Relaxed structures from a DFT study of the surface groups on hydroxylated α-Al2O3(0001), with 5.1 terminal OH and 5.1 bridging OH per nm²

They can include metastable forms, forms that only their symmetry keeps from distorting, and reference structures, such as a clean host or a free molecule. Many lattices were held, and may come from another functional. Learned potentials proposed many of the starting structures, and made any amorphous part.

A slab (56 Al, 28 H and 98 O atoms), relaxed in rev-vdW-DF2 with the first 56 atoms held:
182
Lattice="12.5758 0 0 -6.2879 10.891 0 0 0 22" pbc="T T F"
H 12.078 0.427 4.75
H 7.579 1.984 4.752
H 3.086 3.545 4.754
H -1.402 5.098 4.751
H 6.686 6.653 4.751
H 2.189 8.203 4.75
H -2.3 9.76 4.75
O 7.993 1.371 5.358
O 3.509 2.935 5.357
O -0.982 4.489 5.358
O 7.103 6.043 5.358
O 2.608 7.595 5.358
O -1.886 9.149 5.358
O 6.199 10.703 5.358
H 1.772 1.181 6.821
H 9.855 2.739 6.821
H 5.36 4.297 6.819
H 0.868 5.855 6.818
H -3.622 7.409 6.819
H 4.464 8.963 6.819
H -0.028 10.52 6.818
Al 7.934 1.521 7.053
Al 3.443 3.078 7.053
Al -1.048 4.633 7.053
Al 7.036 6.189 7.053
Al 2.545 7.744 7.053
Al -1.947 9.3 7.052
Al 6.138 10.856 7.053
O 1.209 1.086 7.608
O 9.293 2.642 7.608
O 4.803 4.198 7.609
O 0.311 5.755 7.608
O -4.18 7.31 7.608
O 3.904 8.866 7.607
O -0.588 10.422 7.607
O 10.981 0.625 7.762
O 3.784 1.529 7.787
O 6.489 2.181 7.762
O -0.707 3.085 7.788
O 1.997 3.737 7.761
O 7.378 4.64 7.788
O -2.493 5.293 7.762
O 2.887 6.196 7.788
O 5.591 6.849 7.762
O -1.605 7.752 7.788
O 1.1 8.405 7.762
O 6.479 9.307 7.788
O -3.392 9.96 7.762
O 1.988 10.864 7.788
Al 5.336 1.127 8.608
Al 0.844 2.683 8.608
Al 8.929 4.239 8.608
Al 4.438 5.795 8.608
Al -0.054 7.351 8.608
Al -4.545 8.906 8.608
Al 3.539 10.462 8.608
Al 2.731 0.522 8.972
Al 10.816 2.077 8.972
Al 6.324 3.633 8.972
Al 1.832 5.189 8.971
Al -2.659 6.745 8.971
Al 5.426 8.301 8.972
Al 0.935 9.857 8.971
O 4.305 0.08 9.869
O 6.747 0.548 9.899
O 9.609 0.964 9.912
O -0.186 1.636 9.869
O 2.256 2.104 9.899
O 5.118 2.52 9.912
O 7.898 3.192 9.869
O 10.34 3.66 9.899
O 0.626 4.076 9.912
O 3.407 4.748 9.869
O 5.849 5.216 9.9
O 8.711 5.632 9.912
O -1.085 6.304 9.869
O 1.357 6.772 9.899
O 4.22 7.188 9.912
O 7 7.859 9.869
O -3.134 8.328 9.9
O -0.272 8.744 9.912
O 2.509 9.415 9.869
O 4.951 9.883 9.899
O -4.763 10.3 9.912
Al 12.561 0.005 10.738
Al 8.07 1.56 10.737
Al 3.578 3.116 10.738
Al -0.913 4.672 10.737
Al 7.172 6.228 10.738
Al 2.68 7.784 10.737
Al -1.811 9.34 10.738
Al 5.405 1.033 11.242
Al 0.913 2.589 11.242
Al 8.997 4.144 11.242
Al 4.506 5.7 11.242
Al 0.014 7.256 11.242
Al -4.477 8.812 11.242
Al 3.608 10.368 11.242
O 8.355 0.072 12.067
O 11.219 0.49 12.081
O 1.086 0.957 12.112
O 3.864 1.628 12.067
O 6.728 2.046 12.081
O 9.17 2.513 12.112
O -0.628 3.183 12.067
O 2.236 3.602 12.081
O 4.679 4.069 12.113
O 7.457 4.739 12.068
O -2.255 5.158 12.081
O 0.187 5.625 12.112
O 2.966 6.295 12.067
O 5.83 6.714 12.082
O 8.272 7.181 12.113
O -1.526 7.851 12.067
O 1.338 8.269 12.081
O 3.781 8.737 12.112
O 6.559 9.407 12.068
O -3.153 9.826 12.081
O -0.71 10.293 12.113
Al 2.659 0.516 13.019
Al 10.743 2.071 13.019
Al 6.252 3.627 13.02
Al 1.76 5.183 13.018
Al -2.731 6.739 13.02
Al 5.353 8.295 13.02
Al 0.862 9.85 13.02
Al 8.136 1.468 13.359
Al 3.645 3.025 13.359
Al -0.848 4.581 13.359
Al 7.237 6.137 13.36
Al 2.746 7.692 13.359
Al -1.745 9.249 13.36
Al -6.237 10.805 13.36
O 6.984 0.41 14.223
O 9.689 1.061 14.196
O 2.493 1.967 14.222
O 5.198 2.617 14.196
O -1.999 3.522 14.222
O 0.706 4.173 14.195
O 6.086 5.078 14.223
O 8.791 5.729 14.196
O 1.594 6.633 14.222
O 4.299 7.285 14.195
O -2.896 8.19 14.223
O -0.191 8.84 14.196
O 5.188 9.746 14.223
O -4.683 10.397 14.195
O -0.317 1.506 14.384
O 7.768 3.061 14.385
O 3.276 4.618 14.384
O -1.216 6.174 14.384
O 6.87 7.73 14.386
O 2.378 9.285 14.384
O -2.113 10.841 14.386
Al 5.539 1.069 14.956
Al 1.047 2.626 14.955
Al 9.132 4.181 14.955
Al 4.64 5.738 14.955
Al 0.149 7.292 14.955
Al -4.341 8.85 14.956
Al 3.742 10.404 14.955
H 11.677 1.405 15.171
H 7.187 2.959 15.172
H 2.694 4.517 15.171
H -1.797 6.072 15.171
H 6.288 7.628 15.172
H 1.796 9.183 15.171
H -2.695 10.739 15.172
O 5.485 1.239 16.664
O 0.99 2.792 16.663
O 9.075 4.348 16.663
O 4.584 5.906 16.662
O 0.09 7.457 16.663
O -4.394 9.02 16.663
O 3.682 10.569 16.663
H 5.912 0.619 17.271
H 1.415 2.171 17.27
H 9.501 3.727 17.27
H 5.01 5.286 17.27
H 0.516 6.837 17.27
H -3.967 8.4 17.271
H 4.108 9.949 17.271

A slab (56 Al, 28 H and 98 O atoms), relaxed in PBEsol with the first 56 atoms held:
182
Lattice="12.5758 0 0 -6.2879 10.891 0 0 0 22" pbc="T T F"
H 12.078 0.427 4.75
H 7.579 1.984 4.752
H 3.086 3.545 4.754
H -1.402 5.098 4.751
H 6.686 6.653 4.751
H 2.189 8.203 4.75
H -2.3 9.76 4.75
O 7.993 1.371 5.358
O 3.509 2.935 5.357
O -0.982 4.489 5.358
O 7.103 6.043 5.358
O 2.608 7.595 5.358
O -1.886 9.149 5.358
O 6.199 10.703 5.358
H 1.772 1.181 6.821
H 9.855 2.739 6.821
H 5.36 4.297 6.819
H 0.868 5.855 6.818
H -3.622 7.409 6.819
H 4.464 8.963 6.819
H -0.028 10.52 6.818
Al 7.934 1.521 7.053
Al 3.443 3.078 7.053
Al -1.048 4.633 7.053
Al 7.036 6.189 7.053
Al 2.545 7.744 7.053
Al -1.947 9.3 7.052
Al 6.138 10.856 7.053
O 1.209 1.086 7.608
O 9.293 2.642 7.608
O 4.803 4.198 7.609
O 0.311 5.755 7.608
O -4.18 7.31 7.608
O 3.904 8.866 7.607
O -0.588 10.422 7.607
O 10.981 0.625 7.762
O 3.784 1.529 7.787
O 6.489 2.181 7.762
O -0.707 3.085 7.788
O 1.997 3.737 7.761
O 7.378 4.64 7.788
O -2.493 5.293 7.762
O 2.887 6.196 7.788
O 5.591 6.849 7.762
O -1.605 7.752 7.788
O 1.1 8.405 7.762
O 6.479 9.307 7.788
O -3.392 9.96 7.762
O 1.988 10.864 7.788
Al 5.336 1.127 8.608
Al 0.844 2.683 8.608
Al 8.929 4.239 8.608
Al 4.438 5.795 8.608
Al -0.054 7.351 8.608
Al -4.545 8.906 8.608
Al 3.539 10.462 8.608
Al 2.73 0.521 8.963
Al 10.815 2.077 8.963
Al 6.323 3.633 8.963
Al 1.832 5.189 8.962
Al -2.659 6.745 8.963
Al 5.425 8.301 8.963
Al 0.934 9.857 8.962
O 4.305 0.081 9.858
O 6.744 0.548 9.889
O 9.609 0.964 9.903
O -0.186 1.637 9.858
O 2.252 2.104 9.889
O 5.118 2.52 9.903
O 7.898 3.193 9.858
O 10.337 3.659 9.889
O 0.626 4.076 9.903
O 3.407 4.749 9.858
O 5.846 5.215 9.889
O 8.711 5.632 9.903
O -1.084 6.305 9.858
O 1.354 6.771 9.889
O 4.22 7.187 9.903
O 7 7.86 9.859
O -3.137 8.327 9.889
O -0.272 8.744 9.903
O 2.509 9.416 9.858
O 4.947 9.883 9.889
O -4.763 10.299 9.903
Al 12.56 0.004 10.722
Al 8.069 1.56 10.721
Al 3.577 3.116 10.722
Al -0.915 4.672 10.722
Al 7.17 6.228 10.722
Al 2.679 7.783 10.722
Al -1.812 9.34 10.722
Al 5.404 1.033 11.226
Al 0.912 2.588 11.226
Al 8.996 4.144 11.226
Al 4.505 5.7 11.226
Al 0.014 7.255 11.226
Al -4.477 8.812 11.226
Al 3.607 10.367 11.226
O 8.354 0.073 12.045
O 3.863 1.629 12.045
O -0.629 3.185 12.045
O 7.456 4.74 12.046
O 2.965 6.296 12.046
O -1.527 7.852 12.045
O 6.557 9.408 12.046
O 11.219 0.489 12.06
O 1.083 0.956 12.091
O 6.728 2.045 12.06
O 9.168 2.511 12.091
O 2.236 3.601 12.06
O 4.676 4.067 12.091
O -2.255 5.156 12.06
O 0.185 5.623 12.091
O 5.83 6.713 12.06
O 8.269 7.179 12.091
O 1.338 8.268 12.059
O 3.778 8.735 12.091
O -3.153 9.825 12.06
O -0.713 10.291 12.091
Al 2.658 0.516 12.994
Al 10.743 2.071 12.994
Al 6.251 3.627 12.994
Al 1.76 5.183 12.993
Al -2.732 6.739 12.994
Al 5.353 8.295 12.994
Al 0.862 9.85 12.994
Al 8.134 1.468 13.331
Al 3.643 3.025 13.331
Al -0.849 4.58 13.331
Al 7.236 6.136 13.332
Al 2.744 7.692 13.332
Al -1.746 9.248 13.331
Al -6.239 10.804 13.332
O 6.986 0.407 14.193
O 9.689 1.064 14.167
O 2.494 1.964 14.193
O 5.197 2.62 14.166
O -1.998 3.519 14.193
O 0.706 4.176 14.167
O 6.087 5.075 14.194
O 8.79 5.732 14.167
O 1.596 6.631 14.194
O 4.299 7.288 14.167
O -2.895 8.187 14.193
O -0.192 8.843 14.167
O 5.189 9.743 14.194
O -4.684 10.4 14.167
O -0.322 1.506 14.347
O 7.762 3.061 14.348
O 3.271 4.617 14.347
O -1.221 6.173 14.347
O 6.865 7.729 14.348
O 2.372 9.284 14.347
O -2.118 10.84 14.348
Al 5.535 1.067 14.909
Al 1.043 2.623 14.909
Al 9.127 4.178 14.91
Al 4.636 5.735 14.91
Al 0.144 7.289 14.909
Al -4.345 8.847 14.909
Al 3.737 10.401 14.909
H 11.665 1.406 15.129
H 7.174 2.959 15.131
H 2.682 4.517 15.129
H -1.809 6.072 15.13
H 6.276 7.629 15.131
H 1.783 9.185 15.129
H -2.707 10.739 15.131
O 5.479 1.229 16.612
O 0.982 2.782 16.612
O 9.068 4.338 16.612
O 4.577 5.895 16.613
O 0.083 7.448 16.612
O -4.401 9.01 16.612
O 3.674 10.56 16.612
H 5.918 0.605 17.206
H 1.419 2.157 17.207
H 9.505 3.713 17.207
H 5.014 5.27 17.207
H 0.52 6.823 17.207
H -3.963 8.386 17.207
H 4.11 9.934 17.207
